Relaxed structures: R-3m CdCl2(0001) on R-3m Al4C3(0001)

7 cells of CdCl2(0001) on 9 of Al4C3(0001), with [5-4-10] along [1-210]; the film is strained by −1.7% and −1.7% in the plane and +2.0% along its normal. The learned potential PET-MAD placed the film on the substrate, for up to three pairs of terminations. DFT then relaxed up to 6 Å on each side of the interface, with the rest of the substrate held and the rest of the film rigid, and the same atoms of each slab alone.

The interface (108 Al, 81 C, 28 Cd and 56 Cl atoms), relaxed in r2SCAN+rVV10:
273
Lattice="9.9913 0 0 -4.9956 8.6527 0 0 0 60.48" pbc="T T F"
Al -0.002 1.918 6.866
Al 3.329 1.918 6.866
Al 6.659 1.918 6.866
Al -1.667 4.802 6.866
Al 1.663 4.802 6.866
Al 4.994 4.802 6.866
Al -3.332 7.687 6.866
Al -0.002 7.687 6.866
Al 3.329 7.687 6.866
C 1.663 2.879 7.103
C 4.994 2.879 7.103
C 8.324 2.879 7.103
C -0.002 5.763 7.103
C 3.329 5.763 7.103
C 6.659 5.763 7.103
C -1.667 8.647 7.103
C 1.663 8.647 7.103
C 4.994 8.647 7.103
Al -1.663 2.881 9.045
Al 1.667 2.881 9.045
Al 4.997 2.881 9.045
Al -3.328 5.765 9.045
Al 0.002 5.765 9.045
Al 3.332 5.765 9.045
Al -4.994 8.649 9.045
Al -1.663 8.649 9.045
Al 1.667 8.649 9.045
C 0 1.919 10.052
C 3.33 1.919 10.052
C 6.661 1.919 10.052
C -1.665 4.804 10.052
C 1.665 4.804 10.052
C 4.996 4.804 10.052
C -3.33 7.688 10.052
C 0 7.688 10.052
C 3.33 7.688 10.052
Al 1.667 0.957 11.033
Al 4.997 0.957 11.033
Al 8.327 0.957 11.033
Al 0.001 3.841 11.033
Al 3.332 3.841 11.033
Al 6.662 3.841 11.033
Al -1.664 6.725 11.033
Al 1.666 6.725 11.033
Al 4.997 6.725 11.033
C 1.665 0.961 12.942
C 4.996 0.961 12.942
C 8.326 0.961 12.942
C 0 3.846 12.942
C 3.33 3.846 12.942
C 6.661 3.846 12.942
C -1.665 6.73 12.942
C 1.665 6.73 12.942
C 4.996 6.73 12.942
Al 0 1.923 13.279
Al 3.33 1.923 13.279
Al 6.661 1.923 13.279
Al -1.665 4.807 13.279
Al 1.665 4.807 13.279
Al 4.996 4.807 13.279
Al -3.33 7.691 13.279
Al 0 7.691 13.279
Al 3.33 7.691 13.279
Al 1.665 0.961 15.098
Al 4.996 0.961 15.098
Al 8.326 0.961 15.098
Al 0 3.846 15.098
Al 3.33 3.846 15.098
Al 6.661 3.846 15.098
Al -1.665 6.73 15.098
Al 1.665 6.73 15.098
Al 4.996 6.73 15.098
C 0 1.923 15.435
C 3.33 1.923 15.435
C 6.661 1.923 15.435
C -1.665 4.807 15.435
C 1.665 4.807 15.435
C 4.996 4.807 15.435
C -3.33 7.691 15.435
C 0 7.691 15.435
C 3.33 7.691 15.435
Al 0 1.923 17.347
Al 3.33 1.923 17.347
Al 6.661 1.923 17.347
Al -1.665 4.807 17.347
Al 1.665 4.807 17.347
Al 4.996 4.807 17.347
Al -3.33 7.691 17.347
Al 0 7.691 17.347
Al 3.33 7.691 17.347
C 1.665 0.961 18.338
C 4.996 0.961 18.338
C 8.326 0.961 18.338
C 0 3.846 18.338
C 3.33 3.846 18.338
C 6.661 3.846 18.338
C -1.665 6.73 18.338
C 1.665 6.73 18.338
C 4.996 6.73 18.338
Al 0 0 19.329
Al 3.33 0 19.329
Al 6.661 0 19.329
Al -1.665 2.884 19.329
Al 1.665 2.884 19.329
Al 4.996 2.884 19.329
Al -3.33 5.769 19.329
Al 0 5.769 19.329
Al 3.33 5.769 19.329
C 0 0 21.242
C 3.33 0 21.242
C 6.661 0 21.242
C -1.665 2.884 21.242
C 1.665 2.884 21.242
C 4.996 2.884 21.242
C -3.33 5.769 21.242
C 0 5.769 21.242
C 3.33 5.769 21.242
Al 1.665 0.961 21.579
Al 4.996 0.961 21.579
Al 8.326 0.961 21.579
Al 0 3.846 21.579
Al 3.33 3.846 21.579
Al 6.661 3.846 21.579
Al -1.665 6.73 21.579
Al 1.665 6.73 21.579
Al 4.996 6.73 21.579
Al 0 0 23.397
Al 3.33 0 23.397
Al 6.661 0 23.397
Al -1.665 2.884 23.397
Al 1.665 2.884 23.397
Al 4.996 2.884 23.397
Al -3.33 5.769 23.397
Al 0 5.769 23.397
Al 3.33 5.769 23.397
C 1.665 0.961 23.735
C 4.996 0.961 23.735
C 8.326 0.961 23.735
C 0 3.846 23.735
C 3.33 3.846 23.735
C 6.661 3.846 23.735
C -1.665 6.73 23.735
C 1.665 6.73 23.735
C 4.996 6.73 23.735
Al 1.663 0.961 25.646
Al 4.996 0.961 25.645
Al 8.327 0.959 25.647
Al 0.001 3.846 25.647
Al 3.331 3.847 25.646
Al 6.662 3.844 25.647
Al -1.668 6.729 25.647
Al 1.667 6.731 25.647
Al 4.995 6.731 25.647
C 3.328 0 26.633
C 9.99 0.001 26.638
C -1.665 2.883 26.637
C 1.664 2.886 26.635
C 4.997 2.884 26.633
C -3.33 5.769 26.637
C 0 5.767 26.637
C 3.332 5.769 26.636
C 1.666 8.65 26.635
Al -0.001 1.923 27.639
Al 3.33 1.924 27.627
Al 6.662 1.916 27.634
Al -1.665 4.806 27.64
Al 1.67 4.811 27.637
Al 5 4.808 27.635
Al -3.336 7.694 27.639
Al -0.002 7.689 27.633
Al 3.332 7.69 27.645
C 0.001 1.925 29.577
C 3.33 1.924 29.559
C 6.661 1.915 29.57
C -1.665 4.804 29.578
C 1.67 4.81 29.574
C 5.003 4.804 29.571
C -3.334 7.694 29.576
C -0.004 7.687 29.566
C 3.331 7.689 29.585
Al -0.002 0.003 29.817
Al 3.329 0.002 29.787
Al 1.667 2.886 29.791
Al 4.997 2.881 29.784
Al 8.323 2.881 29.8
Al -3.327 5.771 29.802
Al 0.001 5.766 29.797
Al 3.337 5.765 29.809
Al 1.661 8.646 29.803
Cl 9.751 0.392 33.013
Cl 6.884 2.885 33.043
Cl 0.458 4.096 33.035
Cl 4.016 5.337 33.029
Cl -2.38 6.572 33.032
Cl 1.18 7.825 33.03
Cl 3.322 1.633 33.073
Cd 7.602 0.809 34.488
Cd 1.175 2.042 34.512
Cd 4.747 3.284 34.53
Cd -1.676 4.517 34.505
Cd 1.891 5.751 34.492
Cd 5.46 6.988 34.479
Cd -0.96 8.224 34.52
Cl 5.472 1.218 35.977
Cl -0.965 2.446 35.965
Cl 2.598 3.698 35.975
Cl 6.169 4.94 35.969
Cl -0.242 6.163 35.968
Cl 3.323 7.403 35.954
Cl -3.113 8.627 35.968
Cl 7.6 0.808 38.933
Cl 1.178 2.044 38.933
Cl 4.746 3.28 38.933
Cl -1.677 4.516 38.933
Cl 1.891 5.752 38.933
Cl 5.459 6.988 38.933
Cl -0.963 8.224 38.933
Cd 5.459 1.221 40.407
Cd -0.964 2.457 40.407
Cd 2.605 3.693 40.407
Cd 6.173 4.929 40.407
Cd -0.25 6.165 40.407
Cd 3.318 7.401 40.407
Cd -3.105 8.637 40.407
Cl 9.742 0.398 41.88
Cl 3.319 1.634 41.88
Cl 6.887 2.87 41.88
Cl 0.464 4.106 41.88
Cl 4.032 5.342 41.88
Cl -2.391 6.578 41.88
Cl 1.178 7.814 41.88
Cl 5.459 1.22 44.838
Cl -0.963 2.456 44.838
Cl 2.605 3.692 44.838
Cl 6.173 4.928 44.838
Cl -0.25 6.164 44.838
Cl 3.319 7.4 44.838
Cl -3.104 8.636 44.838
Cd 9.741 0.397 46.312
Cd 3.318 1.633 46.312
Cd 6.887 2.869 46.312
Cd 0.464 4.105 46.312
Cd 4.032 5.341 46.312
Cd -2.391 6.577 46.312
Cd 1.177 7.813 46.312
Cl 7.601 0.81 47.786
Cl 1.178 2.046 47.786
Cl 4.746 3.282 47.786
Cl -1.677 4.518 47.786
Cl 1.891 5.754 47.786
Cl 5.46 6.99 47.786
Cl -0.963 8.226 47.786
Cl 9.74 0.396 50.752
Cl 3.317 1.632 50.752
Cl 6.886 2.869 50.752
Cl 0.463 4.105 50.752
Cl 4.031 5.341 50.752
Cl -2.392 6.577 50.752
Cl 1.176 7.813 50.752
Cd 7.599 0.808 52.221
Cd 1.176 2.044 52.221
Cd 4.744 3.28 52.221
Cd -1.679 4.517 52.221
Cd 1.89 5.753 52.221
Cd 5.458 6.989 52.221
Cd -0.965 8.225 52.221
Cl 5.457 1.221 53.697
Cl -0.965 2.457 53.697
Cl 2.603 3.693 53.697
Cl 6.171 4.929 53.697
Cl -0.252 6.165 53.697
Cl 3.317 7.401 53.697
Cl -3.106 8.637 53.697

The strained slab of R-3m CdCl2(0001) alone (28 Cd and 56 Cl atoms), relaxed in r2SCAN+rVV10:
84
Lattice="9.9913 0 0 -4.9956 8.6527 0 0 0 34.56" pbc="T T F"
Cl 9.733 0.397 6.937
Cl 3.309 1.629 6.938
Cl 6.877 2.868 6.934
Cl 0.455 4.101 6.939
Cl 4.021 5.339 6.933
Cl -2.398 6.576 6.932
Cl 1.169 7.812 6.937
Cd 7.593 0.809 8.412
Cd 1.171 2.043 8.418
Cd 4.737 3.281 8.41
Cd -1.685 4.517 8.409
Cd 1.884 5.752 8.414
Cd 5.452 6.988 8.408
Cd -0.971 8.224 8.412
Cl 5.452 1.221 9.881
Cl -0.97 2.459 9.883
Cl 2.601 3.693 9.885
Cl 6.167 4.927 9.878
Cl -0.257 6.165 9.881
Cl 3.313 7.403 9.879
Cl -3.109 8.633 9.882
Cl 7.594 0.811 12.864
Cl 1.171 2.047 12.864
Cl 4.74 3.284 12.864
Cl -1.683 4.52 12.864
Cl 1.885 5.756 12.864
Cl 5.453 6.992 12.864
Cl -0.97 8.228 12.864
Cd 5.453 1.224 14.338
Cd -0.97 2.46 14.338
Cd 2.598 3.696 14.338
Cd 6.167 4.933 14.338
Cd -0.256 6.169 14.338
Cd 3.312 7.405 14.338
Cd -3.111 8.641 14.338
Cl 9.735 0.401 15.812
Cl 3.312 1.637 15.812
Cl 6.881 2.874 15.812
Cl 0.458 4.11 15.812
Cl 4.026 5.346 15.812
Cl -2.397 6.582 15.812
Cl 1.171 7.818 15.812
Cl 5.453 1.224 18.77
Cl -0.97 2.46 18.77
Cl 2.599 3.696 18.77
Cl 6.167 4.932 18.77
Cl -0.256 6.168 18.77
Cl 3.312 7.404 18.77
Cl -3.111 8.64 18.77
Cd 9.735 0.4 20.243
Cd 3.312 1.636 20.243
Cd 6.88 2.872 20.243
Cd 0.457 4.109 20.243
Cd 4.026 5.345 20.243
Cd -2.397 6.581 20.243
Cd 1.171 7.817 20.243
Cl 7.594 0.813 21.717
Cl 1.171 2.05 21.717
Cl 4.74 3.286 21.717
Cl -1.683 4.522 21.717
Cl 1.885 5.758 21.717
Cl 5.453 6.994 21.717
Cl -0.97 8.23 21.717
Cl 9.734 0.4 24.683
Cl 3.311 1.636 24.683
Cl 6.88 2.872 24.683
Cl 0.457 4.108 24.683
Cl 4.025 5.344 24.683
Cl -2.398 6.58 24.683
Cl 1.17 7.817 24.683
Cd 7.593 0.812 26.152
Cd 1.17 2.048 26.152
Cd 4.738 3.284 26.152
Cd -1.685 4.52 26.152
Cd 1.884 5.756 26.152
Cd 5.452 6.992 26.152
Cd -0.971 8.229 26.152
Cl 5.451 1.224 27.628
Cl -0.972 2.46 27.628
Cl 2.597 3.696 27.628
Cl 6.165 4.933 27.628
Cl -0.258 6.169 27.628
Cl 3.31 7.405 27.628
Cl -3.113 8.641 27.628
